Relaxed structures: R-3m CdCN2(01-12) on R-3m AgScO2(0001)

5 cells of CdCN2(01-12) on 10 of AgScO2(0001), with [4-3-11] along [5-1-40]; the film is strained by −0.3% and −4.5% in the plane and +2.9% along its normal. The learned potential PET-MAD placed the film on the substrate, for up to three pairs of terminations. DFT then relaxed up to 6 Å on each side of the interface, with the rest of the substrate held and the rest of the film rigid, and the same atoms of each slab alone.

The interface (30 Ag, 35 C, 35 Cd, 70 N, 60 O and 30 Sc atoms), relaxed in r2SCAN+rVV10:
260
Lattice="-1.5997 -8.3122 0 9.5981 -5.5415 0 0 0 51.2" pbc="T T F"
Ag 8.098 -11.942 6.702
Ag 0.099 -9.171 6.702
Ag 6.498 -9.171 6.702
Ag 4.898 -6.401 6.702
Ag 3.298 -3.63 6.702
O 6.413 -11.069 8.095
O -1.586 -8.298 8.095
O 4.813 -8.298 8.095
O 3.213 -5.528 8.095
O 1.614 -2.757 8.095
O 1.587 -8.313 8.175
O 7.985 -8.313 8.175
O -0.013 -5.542 8.175
O 6.386 -5.542 8.175
O 4.786 -2.771 8.175
Sc 4.78 -10.164 9.108
Sc 3.18 -7.393 9.108
Sc 1.581 -4.622 9.108
Sc 7.979 -4.622 9.108
Sc -0.019 -1.852 9.108
Sc 1.617 -10.142 9.232
Sc 8.016 -10.142 9.232
Sc 0.018 -7.371 9.232
Sc 6.416 -7.371 9.232
Sc 4.817 -4.601 9.232
O 4.823 -11.989 10.187
O 7.971 -12.018 10.197
O 3.223 -9.218 10.187
O 6.371 -9.247 10.197
O 4.772 -6.477 10.197
O 1.623 -6.447 10.187
O 8.022 -6.447 10.187
O 0.024 -3.676 10.187
O 3.172 -3.706 10.197
O 1.572 -0.935 10.197
Ag 7.998 -12.007 12.249
Ag 3.199 -9.236 12.249
Ag 6.399 -9.236 12.249
Ag 1.6 -6.465 12.249
Ag 4.799 -6.465 12.249
Ag 7.998 -6.465 12.249
Ag 0 -3.694 12.249
Ag 3.199 -3.694 12.249
Ag 6.399 -3.694 12.249
Ag 1.6 -0.924 12.249
O 7.998 -12.007 14.316
O 3.199 -9.236 14.316
O 6.399 -9.236 14.316
O 1.6 -6.465 14.316
O 4.799 -6.465 14.316
O 7.998 -6.465 14.316
O 0 -3.694 14.316
O 3.199 -3.694 14.316
O 6.399 -3.694 14.316
O 1.6 -0.924 14.316
Sc 6.399 -11.083 15.344
Sc 1.6 -8.312 15.344
Sc 4.799 -8.312 15.344
Sc 7.998 -8.312 15.344
Sc 0 -5.542 15.344
Sc 3.199 -5.541 15.344
Sc 6.399 -5.541 15.344
Sc 1.6 -2.771 15.344
Sc 4.799 -2.771 15.344
Sc 0 0 15.344
O 4.799 -10.159 16.373
O 7.998 -10.159 16.373
O 0 -7.389 16.373
O 3.199 -7.389 16.373
O 6.399 -7.389 16.373
O 1.6 -4.618 16.373
O 4.799 -4.618 16.373
O 7.998 -4.618 16.373
O 0 -1.847 16.373
O 3.199 -1.847 16.373
Ag 4.799 -10.159 18.44
Ag 7.998 -10.159 18.44
Ag 0 -7.389 18.44
Ag 3.199 -7.389 18.44
Ag 6.399 -7.389 18.44
Ag 1.6 -4.618 18.44
Ag 4.799 -4.618 18.44
Ag 7.998 -4.618 18.44
Ag 0 -1.847 18.44
Ag 3.199 -1.847 18.44
O 6.471 -12.961 20.502
O 7.965 -10.197 20.54
O 4.848 -10.142 20.504
O -0.009 -7.395 20.501
O 3.236 -7.389 20.5
O 4.783 -4.66 20.492
O 1.588 -4.599 20.49
O 0.001 -1.858 20.504
O 3.2 -1.857 20.504
O 6.412 -7.405 20.552
Sc 6.421 -3.729 21.348
Sc 1.647 -6.466 21.425
Sc 1.608 -0.941 21.449
Sc 3.262 -9.204 21.532
Sc -0.056 -3.719 21.477
Sc 3.202 -3.728 21.501
Sc 8.024 -12.024 21.596
Sc 7.984 -6.487 21.569
Sc 6.391 -9.216 21.703
Sc 4.822 -6.486 21.696
O 4.823 -2.8 22.441
O 1.593 -8.315 22.529
O 3.17 -5.525 22.543
O 6.378 -11.156 22.608
O 4.777 -8.336 22.58
O 8.067 -8.31 22.605
O 0.048 -5.566 22.58
O 6.441 -5.49 22.564
O 1.57 -2.781 22.621
O -1.547 -8.328 22.657
Ag 1.532 -4.888 24.075
Ag 0.146 -2.021 24.094
Ag 5.94 -12.535 24.151
Ag 0.505 -7.732 24.178
Ag 3.396 -11.127 24.403
N 8.741 -6.844 25.943
N 6.136 -8.862 26.118
C 7.91 -5.963 26.096
N 2.568 -4.985 26.081
N -0.07 -7.274 26.169
N 7.087 -5.066 26.292
Cd 5.814 -11.037 26.446
Cd 2.258 -7.223 26.436
N 3.519 -11.127 26.495
Cd 8.351 -8.943 26.541
C 5.317 -8.077 26.528
Cd 4.806 -5.083 26.482
C -0.816 -6.417 26.597
Cd 1.317 -1.207 26.584
C 1.803 -4.213 26.65
C 2.708 -10.261 26.79
N 4.479 -7.269 26.97
N 8.034 -11.109 27.078
N 1.909 -9.399 27.139
N 1.036 -3.428 27.205
N 5.565 -10.909 28.874
N 8.118 -8.634 28.924
N 2.043 -6.952 28.885
N 4.632 -4.792 28.884
N 1.063 -0.891 28.941
Cd 7.828 -10.89 29.428
C 4.809 -10.108 29.418
C -1.32 -8.412 29.444
C 7.352 -7.829 29.427
Cd 4.307 -7.048 29.363
C 3.881 -3.993 29.437
Cd 1.738 -9.203 29.464
C 1.273 -6.189 29.451
Cd 6.838 -4.777 29.469
Cd 0.806 -3.16 29.47
N 6.576 -7.017 29.936
N 7.493 -13.154 29.952
N 4.058 -9.302 29.96
N 0.49 -5.421 30.009
N 3.122 -3.198 29.984
N 7.599 -10.574 31.749
N 1.521 -8.912 31.749
N 4.08 -6.695 31.749
N 6.64 -4.479 31.749
N 0.561 -2.816 31.749
Cd 7.295 -12.886 32.324
C 6.814 -9.833 32.326
Cd 3.775 -9.007 32.324
C 0.735 -8.17 32.326
Cd 6.335 -6.79 32.324
C 3.295 -5.954 32.326
Cd 0.256 -5.127 32.324
C 5.854 -3.737 32.326
Cd 2.815 -2.911 32.324
C -0.225 -2.075 32.326
N 6.029 -9.088 32.9
N -0.05 -7.425 32.9
N 8.588 -6.871 32.9
N 2.509 -5.209 32.9
N 5.069 -2.992 32.9
N 7.11 -12.553 34.654
N 3.59 -8.674 34.654
N 6.15 -6.458 34.654
N 0.071 -4.795 34.654
N 2.631 -2.579 34.654
C 6.324 -11.812 35.23
Cd 3.286 -10.986 35.228
Cd 5.845 -8.769 35.228
C 2.805 -7.933 35.23
Cd -0.234 -7.107 35.228
Cd 8.405 -6.552 35.228
C 5.364 -5.716 35.23
Cd 2.326 -4.89 35.228
C -0.715 -4.054 35.23
C 1.845 -1.837 35.23
N 5.539 -11.067 35.804
N 8.098 -8.85 35.804
N 2.02 -7.188 35.804
N 4.579 -4.971 35.804
N 1.06 -1.092 35.804
N 3.101 -10.653 37.558
N 5.66 -8.437 37.558
N -0.419 -6.774 37.558
N 8.22 -6.22 37.558
N 2.141 -4.558 37.558
C 8.394 -11.574 38.134
Cd 5.355 -10.748 38.133
C 2.315 -9.912 38.134
Cd 7.915 -8.531 38.133
C 4.875 -7.695 38.134
Cd 1.836 -6.869 38.133
C 7.434 -5.479 38.134
Cd 4.396 -4.652 38.133
C 1.355 -3.816 38.134
Cd 0.876 -0.773 38.133
N 7.609 -10.829 38.708
N 1.53 -9.167 38.708
N 4.089 -6.95 38.708
N 6.649 -4.734 38.708
N 0.57 -3.071 38.708
N 5.117 -10.474 40.477
N 7.677 -8.258 40.477
N 1.598 -6.595 40.477
N 4.157 -4.379 40.477
N 0.638 -0.5 40.477
C 7.854 -13.553 40.975
Cd 7.368 -10.497 41.046
C 4.335 -9.674 40.975
Cd 1.29 -8.835 41.046
C 6.894 -7.457 40.975
Cd 3.849 -6.618 41.046
C 0.815 -5.795 40.975
Cd 6.409 -4.401 41.046
C 3.375 -3.578 40.975
Cd 0.33 -2.739 41.046
N 7.075 -12.756 41.476
N 3.556 -8.877 41.476
N 6.116 -6.661 41.476
N 0.037 -4.998 41.476
N 2.596 -2.781 41.476
N 7.216 -10.326 43.483
N 1.138 -8.664 43.483
N 3.697 -6.447 43.483
N 6.257 -4.231 43.483
N 0.178 -2.568 43.483
Cd 6.945 -12.59 43.812
Cd 3.426 -8.711 43.812
Cd 5.985 -6.494 43.812
Cd -0.094 -4.832 43.812
Cd 2.466 -2.615 43.812
C 6.413 -9.486 43.911
C 0.335 -7.824 43.911
C 8.973 -7.269 43.911
C 2.894 -5.607 43.911
C 5.454 -3.39 43.911
N 3.066 -10.875 44.321
N 5.625 -8.658 44.321
N -0.454 -6.996 44.321
N 8.185 -6.442 44.321
N 2.106 -4.779 44.321

The strained slab of R-3m CdCN2(01-12) alone (35 C, 35 Cd and 70 N atoms), relaxed in r2SCAN+rVV10:
140
Lattice="-1.5997 -8.3122 0 9.5981 -5.5415 0 0 0 32" pbc="T T F"
N 3.569 -11.167 6.882
N 6.128 -8.95 6.882
N 0.05 -7.288 6.882
N 8.688 -6.733 6.882
N 2.609 -5.071 6.882
C 2.785 -10.343 7.314
C 5.345 -8.127 7.314
C -0.734 -6.464 7.314
C 7.904 -5.91 7.314
C 1.825 -4.248 7.314
Cd 5.772 -11.118 7.408
Cd 8.331 -8.901 7.408
Cd 2.252 -7.239 7.408
Cd 4.812 -5.022 7.408
Cd 1.292 -1.143 7.408
N 8.064 -11.168 7.759
N 1.986 -9.506 7.759
N 4.545 -7.289 7.759
N 7.105 -5.072 7.759
N 1.026 -3.41 7.759
N 5.63 -10.937 9.731
N 8.19 -8.721 9.731
N 2.111 -7.058 9.731
N 4.671 -4.842 9.731
N 1.151 -0.963 9.731
Cd 7.899 -10.979 10.183
C 4.855 -10.141 10.244
Cd 1.821 -9.317 10.183
C -1.224 -8.479 10.244
C 7.415 -7.925 10.244
Cd 4.38 -7.1 10.183
C 1.336 -6.262 10.244
Cd 6.94 -4.884 10.182
C 3.895 -4.046 10.244
Cd 0.861 -3.221 10.183
N 7.595 -13.221 10.752
N 4.076 -9.342 10.752
N 6.636 -7.125 10.752
N 0.557 -5.463 10.752
N 3.116 -3.246 10.752
N 7.656 -10.643 12.521
N 1.577 -8.981 12.521
N 4.137 -6.764 12.521
N 6.696 -4.548 12.521
N 0.618 -2.885 12.521
Cd 7.351 -12.955 13.096
C 6.871 -9.902 13.097
Cd 3.832 -9.075 13.096
C 0.792 -8.239 13.097
Cd 6.392 -6.859 13.096
C 3.351 -6.023 13.097
Cd 0.313 -5.197 13.096
C 5.911 -3.806 13.097
Cd 2.872 -2.98 13.096
C -0.168 -2.144 13.097
N 6.085 -9.157 13.671
N 0.007 -7.494 13.671
N 8.645 -6.94 13.671
N 2.566 -5.278 13.671
N 5.126 -3.061 13.671
N 7.167 -12.622 15.425
N 3.647 -8.743 15.425
N 6.207 -6.527 15.425
N 0.128 -4.864 15.425
N 2.687 -2.648 15.425
C 6.381 -11.881 16.001
Cd 3.342 -11.055 16
Cd 5.902 -8.838 16
C 2.862 -8.002 16.001
Cd -0.177 -7.176 16
Cd 8.461 -6.621 16
C 5.421 -5.785 16.001
Cd 2.382 -4.959 16
C -0.658 -4.123 16.001
C 1.902 -1.906 16.001
N 5.596 -11.136 16.575
N 8.155 -8.919 16.575
N 2.076 -7.257 16.575
N 4.636 -5.04 16.575
N 1.117 -1.161 16.575
N 3.158 -10.722 18.329
N 5.717 -8.506 18.329
N -0.362 -6.843 18.329
N 8.277 -6.289 18.329
N 2.198 -4.627 18.329
Cd 5.412 -10.817 18.904
C 2.372 -9.981 18.905
Cd 7.972 -8.601 18.904
C 4.931 -7.764 18.905
Cd 1.893 -6.938 18.904
C -1.147 -6.102 18.905
C 7.491 -5.548 18.905
Cd 4.452 -4.721 18.904
C 1.412 -3.885 18.905
Cd 0.933 -0.842 18.904
N 7.665 -10.898 19.48
N 1.587 -9.236 19.48
N 4.146 -7.019 19.48
N 6.706 -4.803 19.48
N 0.627 -3.14 19.48
N 5.174 -10.543 21.248
N 7.734 -8.327 21.248
N 1.655 -6.664 21.248
N 4.214 -4.448 21.248
N 0.695 -0.569 21.248
C 7.911 -13.622 21.746
C 4.391 -9.743 21.746
C 6.951 -7.526 21.746
C 0.872 -5.864 21.746
C 3.432 -3.647 21.746
Cd 7.425 -10.566 21.817
Cd 1.346 -8.904 21.817
Cd 3.906 -6.687 21.817
Cd 6.465 -4.47 21.817
Cd 0.387 -2.808 21.817
N 7.132 -12.825 22.247
N 3.613 -8.946 22.247
N 6.173 -6.73 22.247
N 0.094 -5.067 22.247
N 2.653 -2.85 22.247
N 7.273 -10.396 24.254
N 1.194 -8.733 24.254
N 3.754 -6.516 24.254
N 6.314 -4.3 24.254
N 0.235 -2.637 24.254
Cd 7.002 -12.659 24.583
Cd 3.482 -8.78 24.583
Cd 6.042 -6.563 24.583
Cd -0.037 -4.901 24.583
Cd 2.522 -2.684 24.583
C 6.47 -9.555 24.682
C 0.391 -7.892 24.682
C 9.03 -7.338 24.682
C 2.951 -5.676 24.682
C 5.51 -3.459 24.682
N 3.122 -10.944 25.092
N 5.682 -8.727 25.092
N -0.397 -7.065 25.092
N 8.241 -6.511 25.092
N 2.163 -4.848 25.092
